Relaxed structures from a DFT study of a vacancy of Ge in SiGe (F-43m); an ordered alloy

They can include metastable forms, forms that only their symmetry keeps from distorting, and reference structures, such as a clean host or a free molecule. Many lattices were held, and may come from another functional. Learned potentials proposed many of the starting structures, and made any amorphous part.

A supercell with the defect (107 Ge and 108 Si atoms, charge -1, net moment 1 μB), relaxed in HSE06:
215
Lattice="-0.0001 0 -16.6403 16.6402 0 0.0001 0 -16.6402 0" pbc="T T T"
Ge 5.551 -5.546 -16.638
Ge 11.096 -5.519 -16.632
Ge 16.622 -5.53 -16.633
Ge 8.314 -2.725 -16.606
Ge 13.859 -2.704 -16.613
Si 12.458 -15.671 -15.666
Si 9.778 -1.198 -15.442
Si 1.394 -15.255 -15.256
Si 6.925 -15.245 -15.257
Si 4.159 -12.475 -15.255
Si 9.709 -12.548 -15.295
Si 15.226 -12.525 -15.269
Si 1.366 -9.718 -15.258
Si 6.954 -9.725 -15.259
Si 12.47 -9.722 -15.263
Si 4.169 -6.949 -15.254
Si 9.713 -6.924 -15.256
Si 15.239 -6.929 -15.252
Si 4.158 -1.388 -15.253
Si 1.404 -4.177 -15.249
Si 6.929 -4.147 -15.25
Si 12.477 -4.12 -15.246
Si 15.316 -1.42 -15.221
Ge 11.121 -14.097 -14.099
Ge 11.044 -2.689 -13.952
Ge 5.539 -13.866 -13.869
Ge 16.637 -13.874 -13.874
Ge 2.766 -11.092 -13.871
Ge 8.346 -11.131 -13.885
Ge 13.854 -11.126 -13.887
Ge 5.564 -8.334 -13.871
Ge 11.094 -8.324 -13.873
Ge 16.622 -8.328 -13.87
Ge 2.782 -5.568 -13.862
Ge 8.321 -5.537 -13.872
Ge 13.855 -5.533 -13.869
Ge 5.535 -2.78 -13.86
Ge 2.775 -0.001 -13.864
Ge 8.314 -0.033 -13.915
Ge 13.858 -0.028 -13.939
Ge 0.045 -2.799 -13.842
Si 12.459 -12.607 -12.607
Si 4.16 -15.254 -12.476
Si 9.712 -15.289 -12.544
Si 15.232 -15.268 -12.519
Si 1.381 -12.483 -12.484
Si 6.94 -12.488 -12.489
Si 4.163 -9.71 -12.484
Si 9.713 -9.727 -12.495
Si 15.235 -9.725 -12.488
Si 1.378 -6.945 -12.48
Si 6.944 -6.936 -12.483
Si 12.476 -6.93 -12.484
Si 4.156 -4.169 -12.471
Si 15.256 -4.164 -12.477
Si 9.713 -4.123 -12.517
Si 1.404 -1.392 -12.463
Si 6.929 -1.39 -12.493
Si 12.477 -1.394 -12.52
Ge 11.103 -11.161 -11.161
Ge 2.766 -13.87 -11.093
Ge 8.346 -13.882 -11.129
Ge 13.854 -13.886 -11.125
Ge 5.552 -11.099 -11.099
Ge 16.631 -11.097 -11.097
Ge 2.773 -8.324 -11.095
Ge 8.33 -8.33 -11.099
Ge 13.859 -8.326 -11.098
Ge 5.555 -5.551 -11.09
Ge 16.636 -5.552 -11.088
Ge 11.087 -5.529 -11.111
Ge 2.782 -2.778 -11.072
Ge 8.321 -2.769 -11.104
Ge 13.855 -2.771 -11.108
Ge 5.551 -0.003 -11.095
Ge 11.096 -0.008 -11.122
Ge 16.622 -0.008 -11.111
Si 1.368 -15.257 -9.714
Si 6.955 -15.258 -9.724
Si 12.471 -15.262 -9.72
Si 4.163 -12.484 -9.711
Si 9.713 -12.493 -9.725
Si 15.235 -12.488 -9.723
Si 1.384 -9.71 -9.71
Si 6.936 -9.709 -9.71
Si 12.472 -9.736 -9.735
Si 4.16 -6.934 -9.706
Si 9.709 -6.928 -9.712
Si 15.246 -6.938 -9.702
Si 1.378 -4.16 -9.696
Si 6.944 -4.157 -9.705
Si 12.476 -4.157 -9.71
Si 4.17 -1.387 -9.692
Si 9.713 -1.385 -9.716
Si 15.238 -1.388 -9.712
Ge 5.565 -13.869 -8.335
Ge 11.094 -13.873 -8.322
Ge 16.621 -13.87 -8.325
Ge 2.773 -11.095 -8.324
Ge 8.33 -11.098 -8.33
Ge 13.859 -11.098 -8.325
Ge -0.001 -8.32 -8.32
Ge 5.548 -8.32 -8.32
Ge 11.095 -8.321 -8.32
Ge 2.773 -5.545 -8.317
Ge 8.33 -5.541 -8.31
Ge 13.859 -5.543 -8.314
Ge 5.565 -2.77 -8.306
Ge 11.094 -2.767 -8.316
Ge 16.622 -2.77 -8.312
Ge 2.762 0 -8.319
Ge 8.332 0.001 -8.32
Ge 13.855 0 -8.319
Si 4.172 -15.253 -6.948
Si 9.713 -15.254 -6.922
Si 15.237 -15.253 -6.925
Si 1.378 -12.48 -6.944
Si 6.944 -12.482 -6.937
Si 12.476 -12.484 -6.929
Si 4.16 -9.706 -6.934
Si 9.71 -9.714 -6.927
Si 15.247 -9.703 -6.938
Si 1.384 -6.931 -6.931
Si 6.937 -6.931 -6.931
Si 12.472 -6.905 -6.904
Si 4.163 -4.156 -6.93
Si 15.234 -4.152 -6.915
Si 9.713 -4.145 -6.913
Si 1.366 -1.383 -6.923
Si 6.955 -1.381 -6.916
Si 12.47 -1.377 -6.918
Ge 2.783 -13.862 -5.568
Ge 5.555 -11.089 -5.551
Ge 16.636 -11.089 -5.552
Ge 5.554 -16.635 -5.543
Ge 11.096 -16.631 -5.516
Ge 16.618 -16.634 -5.524
Ge 8.32 -13.869 -5.537
Ge 13.852 -13.87 -5.53
Ge 11.085 -11.114 -5.526
Ge 2.773 -8.317 -5.546
Ge 8.33 -8.31 -5.543
Ge 13.859 -8.316 -5.543
Ge 5.552 -5.541 -5.542
Ge 11.103 -5.479 -5.479
Ge 16.631 -5.544 -5.543
Ge 2.766 -2.77 -5.548
Ge 8.346 -2.755 -5.509
Ge 13.853 -2.754 -5.514
Si 1.404 -15.249 -4.177
Si 4.156 -12.471 -4.17
Si 15.254 -12.477 -4.163
Si 1.378 -9.697 -4.16
Si 6.944 -9.704 -4.158
Si 12.476 -9.712 -4.157
Si 4.163 -6.93 -4.157
Si 15.235 -6.917 -4.153
Si 1.381 -4.157 -4.158
Si 6.94 -4.151 -4.152
Si 4.159 -1.385 -4.166
Si 6.934 -15.248 -4.144
Si 12.47 -15.242 -4.115
Si 9.712 -12.521 -4.119
Si 9.713 -6.915 -4.147
Si 15.227 -1.372 -4.116
Si 9.708 -1.344 -4.092
Si 12.459 -4.034 -4.033
Ge 2.776 -16.638 -2.777
Ge 5.535 -13.858 -2.782
Ge 0.045 -13.841 -2.799
Ge 2.783 -11.072 -2.778
Ge 8.32 -11.103 -2.772
Ge 13.852 -11.111 -2.77
Ge 5.565 -8.305 -2.771
Ge 11.094 -8.318 -2.768
Ge 16.621 -8.315 -2.77
Ge 2.766 -5.547 -2.77
Ge 8.346 -5.511 -2.759
Ge 13.854 -5.516 -2.755
Ge 5.54 -2.771 -2.775
Ge 16.637 -2.766 -2.766
Ge 8.33 -16.587 -2.714
Ge 13.852 -16.61 -2.699
Ge 11.029 -13.964 -2.676
Ge 11.12 -2.542 -2.543
Si 4.159 -15.251 -1.389
Si 15.316 -15.222 -1.419
Si 1.404 -12.463 -1.392
Si 6.934 -12.496 -1.393
Si 12.47 -12.526 -1.398
Si 4.172 -9.693 -1.387
Si 9.713 -9.718 -1.386
Si 15.237 -9.715 -1.387
Si 1.369 -6.927 -1.383
Si 6.955 -6.916 -1.382
Si 12.471 -6.92 -1.378
Si 4.16 -4.164 -1.387
Si 9.711 -4.096 -1.351
Si 15.233 -4.122 -1.373
Si 1.394 -1.385 -1.385
Si 6.925 -1.383 -1.395
Si 9.819 -15.486 -1.152
Si 12.46 -0.977 -0.971
Ge 8.33 -13.925 -0.052
Ge 2.775 -13.864 -0.002
Ge 13.852 -13.943 -0.031
Ge 5.554 -11.097 -0.005
Ge 11.096 -11.124 -0.009
Ge 16.618 -11.116 -0.007
Ge 2.762 -8.323 0
Ge 8.332 -8.321 -0.001
Ge 13.855 -8.321 0
Ge 2.776 -2.777 0.001
Ge 0.009 0 0
Ge 5.541 0.001 -0.001

A supercell with the defect (107 Ge and 108 Si atoms, charge -1, net moment 3 μB), relaxed in HSE06:
215
Lattice="-0.0001 0 -16.6403 16.6402 0 0.0001 0 -16.6402 0" pbc="T T T"
Ge 13.819 -13.914 -16.625
Ge 8.367 -2.725 -16.625
Si 12.326 -15.389 -15.407
Si 9.842 -1.235 -15.406
Si 1.381 -15.256 -15.257
Si 6.951 -15.254 -15.253
Si 4.163 -12.483 -15.255
Si 9.707 -12.497 -15.253
Si 15.229 -12.504 -15.26
Si 1.38 -9.711 -15.256
Si 6.936 -9.71 -15.255
Si 12.476 -9.711 -15.257
Si 4.164 -6.928 -15.256
Si 9.709 -6.928 -15.257
Si 15.248 -6.927 -15.256
Si 1.381 -4.155 -15.256
Si 6.957 -4.136 -15.26
Si 12.476 -4.136 -15.258
Si 4.164 -1.383 -15.257
Si 15.229 -1.382 -15.258
Ge 13.809 -16.616 -13.925
Ge 5.553 -13.871 -13.871
Ge 11.108 -13.915 -13.916
Ge 16.631 -13.871 -13.871
Ge 2.773 -11.096 -13.87
Ge 8.324 -11.099 -13.872
Ge 13.862 -11.102 -13.872
Ge 5.549 -8.319 -13.87
Ge 11.093 -8.32 -13.87
Ge 16.636 -8.319 -13.87
Ge 2.772 -5.543 -13.87
Ge 8.324 -5.538 -13.871
Ge 13.859 -5.536 -13.875
Ge 5.555 -2.769 -13.871
Ge 16.629 -2.766 -13.875
Ge 11.07 -2.716 -13.924
Ge 2.773 0 -13.87
Ge 8.368 -0.015 -13.915
Si 4.163 -15.254 -12.484
Si 9.707 -15.254 -12.498
Si 15.225 -15.26 -12.509
Si 1.383 -12.484 -12.484
Si 6.935 -12.482 -12.482
Si 12.473 -12.505 -12.505
Si 4.16 -9.707 -12.482
Si 9.707 -9.71 -12.484
Si 15.249 -9.71 -12.485
Si 1.385 -6.932 -12.483
Si 6.937 -6.93 -12.484
Si 12.478 -6.928 -12.486
Si 4.163 -4.156 -12.485
Si 15.25 -4.156 -12.484
Si 9.714 -4.132 -12.508
Si 1.381 -1.385 -12.486
Si 6.958 -1.38 -12.504
Si 12.476 -1.382 -12.504
Ge 16.625 -16.637 -11.109
Ge 2.773 -13.87 -11.095
Ge 8.324 -13.872 -11.1
Ge 13.863 -13.871 -11.103
Ge 5.548 -11.095 -11.094
Ge 11.094 -11.107 -11.106
Ge 16.638 -11.095 -11.096
Ge 2.773 -8.32 -11.095
Ge 8.323 -8.32 -11.095
Ge 13.864 -8.319 -11.097
Ge 5.548 -5.545 -11.096
Ge 11.09 -5.532 -11.108
Ge 16.638 -5.544 -11.096
Ge 2.772 -2.77 -11.097
Ge 8.324 -2.769 -11.103
Ge 13.859 -2.766 -11.105
Ge 5.56 -0.001 -11.106
Ge 11.093 0 -11.106
Si 1.381 -15.256 -9.713
Si 6.937 -15.254 -9.71
Si 12.477 -15.256 -9.712
Si 4.161 -12.483 -9.706
Si 9.707 -12.484 -9.71
Si 15.25 -12.484 -9.711
Si 1.386 -9.708 -9.708
Si 6.936 -9.708 -9.706
Si 12.478 -9.711 -9.713
Si 4.161 -6.933 -9.708
Si 9.709 -6.928 -9.712
Si 15.251 -6.932 -9.709
Si 1.385 -4.158 -9.708
Si 6.937 -4.157 -9.711
Si 12.478 -4.155 -9.713
Si 4.164 -1.385 -9.713
Si 9.709 -1.383 -9.712
Si 15.248 -1.385 -9.713
Ge -0.002 -13.869 -8.321
Ge 5.551 -13.87 -8.317
Ge 11.093 -13.87 -8.32
Ge 2.774 -11.095 -8.32
Ge 8.323 -11.098 -8.317
Ge 13.864 -11.096 -8.321
Ge -0.002 -8.32 -8.321
Ge 5.548 -8.321 -8.32
Ge 11.093 -8.322 -8.319
Ge 2.773 -5.545 -8.321
Ge 8.323 -5.545 -8.32
Ge 13.864 -5.543 -8.322
Ge 5.549 -2.771 -8.321
Ge 11.093 -2.77 -8.32
Ge 16.636 -2.77 -8.322
Ge 2.775 0.001 -8.319
Ge 8.323 0 -8.32
Ge 13.864 0 -8.321
Si 4.169 -15.257 -6.925
Si 9.71 -15.257 -6.928
Si 15.25 -15.254 -6.931
Si 1.388 -12.483 -6.932
Si 6.939 -12.486 -6.926
Si 12.479 -12.483 -6.93
Si 4.162 -9.709 -6.931
Si 9.71 -9.716 -6.925
Si 15.252 -9.707 -6.933
Si 1.386 -6.932 -6.933
Si 6.936 -6.935 -6.932
Si 12.478 -6.927 -6.929
Si 4.16 -4.159 -6.933
Si 9.707 -4.157 -6.931
Si 15.249 -4.156 -6.931
Si 1.38 -1.385 -6.929
Si 6.937 -1.386 -6.93
Si 12.477 -1.383 -6.929
Ge 2.776 -13.87 -5.543
Ge 8.327 -13.874 -5.533
Ge 13.863 -13.871 -5.541
Ge 0 -11.095 -5.546
Ge 5.55 -11.097 -5.543
Ge 11.092 -11.112 -5.529
Ge 2.774 -8.321 -5.546
Ge 8.323 -8.323 -5.543
Ge 13.864 -8.319 -5.545
Ge 5.548 -5.547 -5.545
Ge 11.095 -5.534 -5.533
Ge 16.638 -5.545 -5.545
Ge 2.773 -2.771 -5.544
Ge 8.324 -2.769 -5.541
Ge 13.863 -2.769 -5.538
Ge 5.565 0.001 -5.528
Ge 11.094 -0.001 -5.533
Ge 16.627 -0.001 -5.533
Si 1.384 -15.254 -4.157
Si 4.167 -12.486 -4.154
Si 15.252 -12.482 -4.159
Si 1.388 -9.708 -4.157
Si 6.94 -9.714 -4.154
Si 12.479 -9.71 -4.157
Si 4.161 -6.935 -4.157
Si 9.707 -6.931 -4.156
Si 15.25 -6.929 -4.156
Si 1.383 -4.156 -4.156
Si 6.935 -4.158 -4.159
Si 4.163 -1.386 -4.157
Si 6.968 -15.266 -4.126
Si 12.481 -15.253 -4.143
Si 9.719 -12.514 -4.126
Si 12.474 -4.135 -4.136
Si 9.707 -1.388 -4.143
Si 15.229 -1.38 -4.136
Ge 5.561 -13.874 -2.767
Ge 16.635 -13.871 -2.769
Ge 2.776 -11.097 -2.77
Ge 8.327 -11.108 -2.767
Ge 13.863 -11.099 -2.769
Ge 5.551 -8.323 -2.77
Ge 11.094 -8.32 -2.77
Ge 16.638 -8.32 -2.771
Ge 2.773 -5.545 -2.771
Ge 8.324 -5.541 -2.769
Ge 13.863 -5.537 -2.769
Ge 5.553 -2.769 -2.77
Ge 16.631 -2.769 -2.769
Ge 2.774 0 -2.77
Ge 8.383 -16.627 -2.711
Ge 11.08 -13.929 -2.711
Ge 11.109 -2.724 -2.725
Ge 13.819 -0.014 -2.725
Si 4.166 -15.257 -1.383
Si 15.237 -15.253 -1.387
Si 1.384 -12.484 -1.386
Si 6.968 -12.514 -1.375
Si 12.481 -12.498 -1.387
Si 4.169 -9.716 -1.383
Si 9.71 -9.713 -1.383
Si 15.25 -9.709 -1.386
Si 1.381 -6.928 -1.384
Si 6.937 -6.931 -1.386
Si 12.476 -6.928 -1.384
Si 4.163 -4.157 -1.386
Si 9.706 -4.142 -1.387
Si 15.225 -4.131 -1.38
Si 1.382 -1.383 -1.384
Si 6.951 -1.388 -1.387
Si 12.326 -1.231 -1.25
Si 9.884 -15.43 -1.211
Ge 2.774 -13.87 0
Ge 8.384 -13.93 -0.014
Ge 5.565 -11.112 -0.001
Ge 11.094 -11.107 0
Ge 16.628 -11.107 0.001
Ge 2.775 -8.321 -0.001
Ge 8.323 -8.321 0
Ge 13.863 -8.32 0
Ge 5.56 -5.534 0.001
Ge 11.093 -5.533 -0.001
Ge 16.625 -5.531 -0.003
Ge 2.773 -2.77 0
Ge 13.809 -2.715 -0.024
Ge 5.561 -0.001 0.001
Ge 16.627 0.001 0
